Relaxed structures from a DFT study of atomic N adsorbed on bare monoclinic ZrO2(-111)

They can include metastable forms and reference structures, such as a clean host or a free molecule. Learned potentials proposed many of the starting structures, and made any amorphous part.

A slab (NO72Zr36, net moment 1 μB), relaxed in r2SCAN+rVV10 with the first 36 atoms held:
109
Lattice="11.9703 0 0 -4.9808 11.1149 0 0 0 26" pbc="T T F"
O 8.003 3.232 5
O 2.352 6.937 5
O -3.298 10.642 5
O 10.682 0.442 5.446
O 5.032 4.147 5.446
O -0.619 7.852 5.446
O 4.436 0.532 5.537
O -1.214 4.237 5.537
O 5.106 7.942 5.537
O 8.232 0.659 5.926
Zr 9.528 2.347 5.899
O 2.582 4.364 5.926
Zr 3.877 6.052 5.899
O -3.069 8.069 5.926
Zr -1.773 9.757 5.899
O 1.8 2.027 6.142
O 8.12 5.732 6.142
O 2.47 9.437 6.142
Zr 3.832 2.599 6.155
Zr -1.819 6.304 6.155
Zr 4.501 10.009 6.155
Zr 6.307 0.128 6.431
Zr 0.589 0.353 6.428
Zr 0.657 3.833 6.431
Zr 6.909 4.058 6.428
Zr 6.976 7.538 6.431
Zr 1.258 7.763 6.428
O 5.876 2.143 6.948
O 0.226 5.848 6.948
O 6.546 9.553 6.948
O -0.562 2.257 7.149
O 5.758 5.962 7.149
O 0.108 9.667 7.149
O 8.593 3.098 7.498
O 2.943 6.803 7.498
O -2.708 10.508 7.498
O 3.775 2.952 8.138
O -1.881 6.642 8.14
O 4.443 10.358 8.139
O 6.693 0.214 8.511
O 1.039 3.916 8.518
O 7.362 7.625 8.511
O 0.246 0.305 8.741
O 6.561 4.006 8.737
O 0.908 7.71 8.733
Zr 5.54 2.069 9.049
Zr -0.109 5.773 9.051
Zr 6.209 9.48 9.051
O 4.256 0.469 9.213
O 4.923 7.883 9.214
Zr -0.281 2.29 9.32
O -1.391 4.173 9.259
Zr 6.045 5.995 9.29
Zr 0.394 9.697 9.29
Zr 8.615 3.603 9.524
Zr 2.966 7.313 9.516
Zr -2.68 11.004 9.499
O 9.727 1.722 9.589
O 4.09 5.427 9.596
O -1.568 9.132 9.588
Zr 8.447 0.124 9.757
Zr 2.804 3.838 9.755
Zr -2.854 7.534 9.761
O 1.812 1.881 10.069
O 8.097 5.594 10.073
O 2.443 9.296 10.066
O 7.295 1.979 10.299
O 1.65 5.685 10.293
O -4.006 9.391 10.299
O 4.568 2.952 10.668
O -1.079 6.673 10.663
O 5.243 10.372 10.668
O -0.24 2.668 11.347
O 6.053 6.485 11.314
O 0.394 10.172 11.318
O 8.88 3.642 11.682
O 3.241 7.343 11.658
O -2.427 11.064 11.653
O 8.088 0.029 11.845
O 2.449 3.74 11.855
O -3.195 7.463 11.853
Zr 1.465 1.779 12.297
Zr 7.675 2.049 12.379
Zr 7.734 5.543 12.383
Zr 2.027 5.761 12.376
Zr 2.098 9.237 12.382
Zr -3.629 9.469 12.384
Zr -1.143 7 12.649
Zr 4.507 3.293 12.654
O 6.532 3.862 12.683
O 0.893 7.558 12.705
Zr 5.167 10.709 12.655
O 0.234 0.172 12.753
O 0.098 5.207 12.823
O 5.753 1.522 12.875
Zr -1.248 3.582 12.947
Zr 5.122 7.253 12.91
O 6.42 8.935 12.853
Zr -0.515 10.947 12.92
O 9.548 1.609 13.224
O 3.311 1.734 13.339
O 3.896 5.355 13.265
O -2.355 5.486 13.35
O -1.754 9.075 13.263
O 3.974 9.158 13.36
O 6.644 6.374 13.81
O 1.009 10.074 13.811
O 0.484 2.669 13.934
N -0.453 3.043 14.844
